Relaxed structures from a DFT study of one V atom on free-standing pristine monolayer 1T-HfS2

They can include metastable forms and reference structures, such as a clean host or a free molecule. Learned potentials proposed many of the starting structures, and made any amorphous part.

A slab (Hf16S32V, net moment 3 μB), relaxed in r2SCAN+rVV10:
49
Lattice="14.5334 0 0 -7.2667 12.5863 0 0 0 17" pbc="T T F"
S 0.912 2.643 6.628
S 4.553 2.631 6.649
S 11.806 2.637 6.64
S 4.551 8.899 6.639
S 8.184 8.909 6.64
S -4.524 12.058 6.627
S 2.714 12.082 6.639
S 6.367 12.071 6.638
S 8.171 2.643 6.667
S -0.907 5.768 6.665
S 2.735 5.77 6.667
S 6.373 5.758 6.666
S 9.98 5.764 6.683
S -2.727 8.92 6.665
S 0.913 8.921 6.672
S -0.904 12.073 6.667
Hf 4.487 10.983 7.973
Hf -0.904 1.584 8.057
Hf 2.734 1.581 8.056
Hf 6.335 1.566 8.126
Hf 9.953 1.615 8.061
Hf -2.719 4.717 8.092
Hf 0.911 4.695 8.095
Hf 4.523 4.707 8.125
Hf 8.174 4.721 8.14
Hf 2.709 7.839 8.117
Hf 6.372 7.814 8.062
Hf -4.541 7.874 8.091
Hf -0.912 7.865 8.093
Hf -6.347 11.013 8.052
Hf -2.746 11.029 8.095
Hf 0.876 11.016 8.119
S 4.529 0.524 9.547
S 8.183 0.529 9.541
S -0.909 3.647 9.545
S 2.716 3.664 9.547
S -2.73 6.817 9.534
S 0.902 6.816 9.541
S 4.547 6.827 9.541
S -4.566 9.979 9.544
S -0.915 9.963 9.541
S 2.756 9.984 9.517
S 11.773 0.517 9.573
S 0.968 0.561 9.579
S 6.354 3.671 9.561
S 10.002 3.655 9.555
S 8.164 6.84 9.554
S 6.332 9.942 9.572
V 6.391 12.085 10.373

A slab (Hf16S32V, net moment 3 μB), relaxed in r2SCAN+rVV10:
49
Lattice="14.5334 0 0 -7.2667 12.5863 0 0 0 17" pbc="T T F"
S 1.006 2.638 6.488
S 11.791 2.636 6.472
S 6.397 11.979 6.472
S 4.61 2.638 6.589
S 8.176 2.641 6.602
S -0.867 5.742 6.596
S 2.808 5.759 6.589
S 6.4 5.752 6.643
S 9.981 5.76 6.589
S 4.594 8.846 6.602
S -2.693 8.893 6.615
S 0.954 8.893 6.606
S 8.197 8.85 6.589
S 2.773 12.049 6.592
S -4.509 12.05 6.597
S -0.87 12.051 6.606
Hf -0.872 1.554 7.696
Hf 2.818 1.593 7.971
Hf 9.968 1.589 7.955
Hf 1.007 4.729 7.971
Hf 11.78 4.731 7.96
Hf -0.873 7.841 8.04
Hf 4.579 10.924 7.955
Hf 8.206 10.922 7.961
Hf -2.694 10.996 8.04
Hf 0.939 10.99 8.046
Hf 6.39 1.544 8.067
Hf 4.591 4.707 8.094
Hf 8.189 4.708 8.099
Hf 2.751 7.847 8.067
Hf 6.391 7.824 8.099
Hf -4.496 7.852 8.059
S 0.901 0.531 9.42
S 11.877 0.524 9.409
S -0.872 3.601 9.42
S 4.551 0.51 9.471
S 8.237 0.516 9.475
S 2.725 3.631 9.477
S 6.393 3.64 9.534
S 10.063 3.627 9.469
S -2.691 6.768 9.476
S 0.936 6.771 9.471
S 4.567 6.802 9.533
S 8.217 6.801 9.519
S -0.875 9.943 9.483
S -4.532 9.957 9.476
S 2.784 9.961 9.476
S 6.391 9.986 9.47
V -0.884 1.548 10.528

A slab (Hf16S32V, net moment 5 μB), relaxed in r2SCAN+rVV10:
49
Lattice="14.5334 0 0 -7.2667 12.5863 0 0 0 17" pbc="T T F"
S 6.125 12.253 6.351
S 11.255 3.008 6.459
S 2.528 12.139 6.72
S -0.851 5.752 6.904
S 4.651 8.797 6.88
S 0.922 8.883 6.895
S 2.762 5.647 7.043
S 7.955 2.723 7.067
S 9.812 5.917 7.079
S 6.316 5.795 7.185
S -2.768 8.984 7.196
S -1.077 12.084 7.168
S 1.08 2.257 7.291
Hf 13.174 1.937 7.377
S 4.422 2.514 7.384
S 8.336 9.104 7.527
S -4.832 11.922 7.765
Hf 4.492 11.108 7.861
Hf 9.864 1.647 8.218
Hf 11.728 4.822 8.29
Hf 0.926 11.004 8.327
Hf -0.873 7.832 8.362
Hf 2.742 7.878 8.353
V -0.002 0.002 8.5
Hf 0.892 4.682 8.458
Hf 6.371 7.906 8.541
Hf 4.521 4.711 8.646
Hf 8.136 4.756 8.637
Hf 6.338 1.585 8.672
Hf -4.465 7.766 8.71
Hf -2.6 10.941 8.782
Hf 2.771 1.48 9.139
S 12.094 0.667 9.234
S -1.073 3.484 9.472
S 2.841 10.074 9.616
Hf -5.911 10.651 9.621
S 6.183 10.333 9.709
S 8.34 0.505 9.831
S 10.03 3.605 9.804
S 0.946 6.793 9.814
S -2.548 6.672 9.921
S -0.692 9.866 9.932
S 4.5 6.941 9.956
S 6.341 3.705 10.104
S 2.612 3.791 10.12
S 8.114 6.836 10.096
S 4.735 0.449 10.279
S -3.993 9.581 10.54
S 1.138 0.336 10.649

A slab (Hf16S32V, net moment 3 μB), relaxed in r2SCAN+rVV10:
49
Lattice="14.5334 0 0 -7.2667 12.5863 0 0 0 17" pbc="T T F"
V 0.903 0.554 6.934
S 8.173 8.819 7.034
S 8.174 2.634 7.125
S 4.609 2.66 7.065
S 11.741 2.658 7.071
S 0.908 2.799 7.052
S 6.367 5.758 7.125
S 9.98 5.757 7.125
S -2.693 8.897 7.147
S 4.506 8.897 7.148
S -4.421 11.989 7.089
S 6.23 11.985 7.084
S -0.912 5.797 7.162
S 2.725 5.799 7.161
S 0.906 8.921 7.18
S -0.885 12.043 7.155
S 2.699 12.044 7.157
Hf 8.177 10.798 8.495
Hf 6.399 1.558 8.56
Hf 9.946 1.56 8.562
Hf 2.93 1.669 8.571
Hf 13.416 1.674 8.586
Hf 8.172 4.725 8.607
Hf -2.744 4.757 8.57
Hf 0.906 4.757 8.6
Hf 4.555 4.755 8.57
Hf -4.514 7.847 8.557
Hf 6.329 7.846 8.559
Hf -0.91 7.884 8.62
Hf 2.723 7.881 8.618
Hf -2.728 11.017 8.601
Hf 0.904 10.998 8.629
Hf 4.535 11.014 8.6
S 0.905 0.532 9.505
S 4.591 0.542 10.043
S 8.172 0.542 10.032
S 11.754 0.54 10.045
S -0.944 3.691 10.028
S 2.757 3.686 10.022
S 6.356 3.667 10.006
S 9.99 3.668 10.007
S -2.745 6.813 10.028
S 4.558 6.812 10.028
S 8.174 6.822 9.998
S -4.558 9.92 10.012
S 6.374 9.923 10.009
S 0.907 6.819 10.061
S -0.913 9.963 10.066
S 2.727 9.963 10.065

A slab (Hf16S32V, net moment 5 μB), relaxed in r2SCAN+rVV10:
49
Lattice="14.5334 0 0 -7.2667 12.5863 0 0 0 17" pbc="T T F"
S 6.308 11.767 6.351
S 4.482 8.248 6.46
S 8.205 8.709 6.721
S -2.706 8.946 6.896
S 0.892 8.977 6.904
S -4.496 12.219 6.88
S -0.824 12.158 7.044
S 2.685 5.542 7.079
S 6.379 5.531 7.068
S 4.537 2.576 7.186
S 10.055 5.615 7.169
S -0.948 5.701 7.196
S 2.954 12.397 7.291
S 8.326 2.576 7.384
Hf 4.45 10.443 7.379
S 0.662 2.67 7.528
S 12.073 2.445 7.766
Hf 8.115 10.926 7.862
Hf 6.356 7.721 8.219
Hf 2.674 7.749 8.29
Hf -4.544 7.889 8.328
Hf -0.899 7.917 8.363
Hf -2.745 11.025 8.354
V 12.716 0.001 8.5
Hf 2.682 1.567 8.542
Hf 0.947 11.021 8.459
Hf 6.375 1.563 8.647
Hf 4.528 4.671 8.638
Hf 8.174 4.699 8.673
Hf 0.955 4.839 8.71
Hf -2.727 4.866 8.782
Hf 10.047 1.663 9.139
S 6.09 10.144 9.235
S 2.967 9.918 9.473
Hf -0.821 2.145 9.623
S -4.697 10.012 9.616
S 0.676 0.192 9.709
S 4.577 6.888 9.805
S 8.107 6.974 9.832
S -0.908 10.013 9.815
S 0.944 7.046 9.921
S -2.75 7.057 9.933
S 4.453 0.43 9.957
S 8.126 0.37 10.12
S 2.737 3.611 10.097
S 6.336 3.642 10.105
S 9.958 3.879 10.28
S -0.853 4.341 10.541
S 11.855 0.82 10.649
